Crystal record: Rb2GeF2Cl4 (I4/mmm)

This crystal was built from Cs2GeF2Cl4 (I4/mmm; itself a constructed crystal) by replacing Cs by Rb.

Method
We optimised the atoms and lattice with plane-wave r2SCAN in our DFT code, keeping the symmetry. We then ran the hybrid HSE06 (our DFT code) on the result. For comparison we relaxed it with PBEsol (our DFT code).

Computing times, on virtual CPUs of a shared AMD EPYC server
Method | k-points | One run
r2SCAN (our DFT code) | 5×5×5 | 33 s on 1 CPU
PBEsol (our DFT code) | 5×5×5 | 20 s on 1 CPU
r2SCAN+D3(BJ)-ATM (our DFT code) | 5×5×5 | 18 s on 1 CPU
DD-RSH-CAM (our DFT code) | 3×3×3 | 61 s on 1 CPU
HSE06 (our DFT code) | 3×3×3 | 46 s on 1 CPU
One run is the wall time to compute the 9-atom cell from scratch, at fixed geometry with those k-points, plus any analysis of its bands, orbitals and charges, which differs between methods. One run of DD-RSH-CAM (our DFT code) leaves out the run for its permittivity. Semilocal runs correct the energies, forces and stresses of HSE06 (our DFT code) for a coarse k-mesh, and a single run's time leaves them out.

A machine-learned potential finds that this structure, once disturbed, distorts and gains at least 7 meV per atom. The HSE06 k-mesh is coarse, which can put its gap about 0.05 eV off.

Properties
Property | r2SCAN | HSE06 | PBEsol
Band gap (eV) | 3.62 | 4.56 | 2.98
Formation energy (eV/atom) | −2.062 | n/a | −1.890
Volume per atom (Å³) | 25.39 | n/a | 24.99
Mean static permittivity | 6.2 | n/a | 7.3
Harmonic-mean electron mass (m_e) | 0.709 | 0.655 | 0.683
Mean electronic permittivity | 2.44 | n/a | 2.59

In r2SCAN the gap is direct; the valence edge is mainly Cl p; the conduction edge is mainly Ge s and Cl p. The hybrid DD-RSH-CAM in our DFT code disagrees on the band gap, giving 7.18 eV. Local-orbital LDA in the program SIESTA disagrees on the volume per atom, giving 22.28 Å³.

Stability
At 0 K, r2SCAN finds it unstable, with imaginary vibration at the zone centre (down to 37i cm⁻¹).

Structure
The crystal is tetragonal (I4/mmm). Its primitive cell in fractional coordinates:
a, b, c = 6.823, 6.823, 6.823 Å; α, β, γ = 118.81°, 118.81°, 92.07°
F 0.1894 0.1894 0
F 0.8106 0.8106 0
Cl 0.2353 0.2353 0.4706
Cl 0.7647 0.7647 0.5294
Cl 0.2353 0.7647 0
Cl 0.7647 0.2353 0
Ge 0 0 0
Rb 0.75 0.25 0.5
Rb 0.25 0.75 0.5